Relaxed point defects in Pt7Au (Fm-3m)

Each is one defect in a periodic cell, named by the atoms that it adds and removes. Nearby atoms may have rearranged, and its site needn't be the most stable one. Unless it was free, the lattice is the bulk crystal's, which may come from another functional.

One interstitial Cl atom (Au8ClPt56), relaxed in r2SCAN with the lattice free:
65
Lattice="0 -7.9831 -7.9831 7.9831 0 7.9831 -15.9764 15.9559 15.9764" pbc="T T T"
Pt -0.014 -3.995 -3.995
Pt -1.988 -3.999 -2.015
Au 0.007 -3.994 -0.01
Pt 3.992 -3.995 0.011
Pt -2.06 -2.063 -0.005
Pt -0.228 -0.231 0.225
Pt 2.012 -3.999 1.984
Pt -5.994 0.002 1.981
Pt 0.002 -2.063 2.056
Pt -2.06 -0.001 2.056
Pt -3.912 -0.011 3.909
Pt 2.012 -1.991 3.993
Au 0.007 0.004 3.988
Pt 3.992 -0.017 3.989
Pt -5.99 1.99 3.961
Pt -1.988 2.009 3.993
Au -3.994 3.986 3.991
Pt 3.987 -1.991 5.968
Pt -1.984 0.002 5.991
Pt 1.997 0.007 5.983
Pt -3.964 1.99 5.987
Pt 0.01 1.994 5.983
Pt -5.99 4.016 5.987
Pt -10.048 4.059 5.994
Pt -11.904 5.915 5.994
Pt 0.008 0.005 7.972
Au 3.992 0.004 7.973
Pt -1.984 1.986 7.975
Pt 1.997 1.994 7.97
Au -7.987 3.989 7.984
Pt -3.912 4.068 7.988
Pt -9.97 5.993 8.002
Pt -5.994 5.996 7.975
Pt 0.005 1.986 9.964
Pt 3.987 2.009 9.968
Pt -1.991 3.98 9.972
Pt -5.997 4.059 10.045
Pt -8.005 5.993 9.967
Pt -4 5.989 9.972
Pt -13.966 7.979 10.006
Pt -9.97 7.958 9.967
Pt -15.967 9.98 10.006
Pt -11.904 9.966 10.045
Pt -0.008 4.068 11.892
Pt -5.997 5.915 11.901
Pt -10.048 9.966 11.901
Au -3.993 3.987 11.973
Pt -1.991 5.989 11.98
Au -7.987 7.976 11.971
Pt -13.973 9.974 11.986
Pt -5.735 7.756 13.715
Pt -8.207 10.228 13.715
Pt 0.005 5.996 13.974
Pt -10.009 7.979 13.963
Pt -11.989 9.974 13.97
Pt -13.973 11.957 13.97
Pt -15.967 13.937 13.963
Cl -6.983 8.98 14.963
Au -3.991 7.976 15.967
Pt -10.009 9.98 15.964
Pt -13.966 13.937 15.964
Pt -5.735 10.228 16.187
Pt -9.985 11.966 17.965
Pt -11.981 13.961 17.965
Pt -9.985 13.961 19.961
